Relaxed structures: Zr3NbC2N2

In Zr3NbC2N2, every Zr atom was replaced by Ti or Mo. Each began in the structure of Zr3NbC2N2, and the atoms and the lattice relaxed within its symmetry.

Zr3NbC2N2 (R-3m), relaxed in PBEsol (VASP):
{"group": "R-3m", "cell": {"a": 3.222, "c": 31.572}, "sites": [["C", "6c", 0, 0, 0.1267], ["N", "6c", 0, 0, 0.3747], ["Nb", "3b", 0, 0, 0.5], ["Zr", "3a", 0, 0, 0], ["Zr", "6c", 0, 0, 0.2484]]}

Zr3NbC2N2 (R-3m), relaxed in optPBE-vdW (VASP):
{"group": "R-3m", "cell": {"a": 3.261, "c": 31.935}, "sites": [["C", "6c", 0, 0, 0.1266], ["N", "6c", 0, 0, 0.3746], ["Nb", "3b", 0, 0, 0.5], ["Zr", "3a", 0, 0, 0], ["Zr", "6c", 0, 0, 0.2481]]}

Ti3NbC2N2 (R-3m), relaxed in optPBE-vdW (VASP):
{"group": "R-3m", "cell": {"a": 3.075, "c": 30.109}, "sites": [["C", "6c", 0, 0, 0.1223], ["N", "6c", 0, 0, 0.3734], ["Nb", "3b", 0, 0, 0.5], ["Ti", "3a", 0, 0, 0], ["Ti", "6c", 0, 0, 0.2512]]}

Mo3NbC2N2 (R-3m), unstable to distortion according to a learned potential, relaxed in PBEsol (VASP):
{"group": "R-3m", "cell": {"a": 3.031, "c": 31.006}, "sites": [["C", "6c", 0, 0, 0.124], ["Mo", "3a", 0, 0, 0], ["Mo", "6c", 0, 0, 0.2473], ["N", "6c", 0, 0, 0.3735], ["Nb", "3b", 0, 0, 0.5]]}

Mo3NbC2N2 (R-3m), unstable to distortion according to a learned potential, relaxed in optPBE-vdW (VASP):
{"group": "R-3m", "cell": {"a": 3.062, "c": 31.614}, "sites": [["C", "6c", 0, 0, 0.1244], ["Mo", "3a", 0, 0, 0], ["Mo", "6c", 0, 0, 0.2466], ["N", "6c", 0, 0, 0.3736], ["Nb", "3b", 0, 0, 0.5]]}

Ti3NbC2N2 (R-3m), held on the lattice of Zr3NbC2N2, relaxed in r2SCAN (VASP):
{"group": "R-3m", "cell": {"a": 3.248, "c": 31.798}, "sites": [["C", "6c", 0, 0, 0.1231], ["N", "6c", 0, 0, 0.3729], ["Nb", "3b", 0, 0, 0.5], ["Ti", "3a", 0, 0, 0], ["Ti", "6c", 0, 0, 0.2492]]}

Ti3NbC2N2 (R-3m), held on the lattice of Zr3NbC2N2, relaxed in PBEsol (VASP):
{"group": "R-3m", "cell": {"a": 3.222, "c": 31.572}, "sites": [["C", "6c", 0, 0, 0.1233], ["N", "6c", 0, 0, 0.3732], ["Nb", "3b", 0, 0, 0.5], ["Ti", "3a", 0, 0, 0], ["Ti", "6c", 0, 0, 0.2498]]}

Ti3NbC2N2 (R-3m), held on the lattice of Zr3NbC2N2, relaxed in optPBE-vdW (VASP):
{"group": "R-3m", "cell": {"a": 3.261, "c": 31.934}, "sites": [["C", "6c", 0, 0, 0.1232], ["N", "6c", 0, 0, 0.3731], ["Nb", "3b", 0, 0, 0.5], ["Ti", "3a", 0, 0, 0], ["Ti", "6c", 0, 0, 0.2494]]}
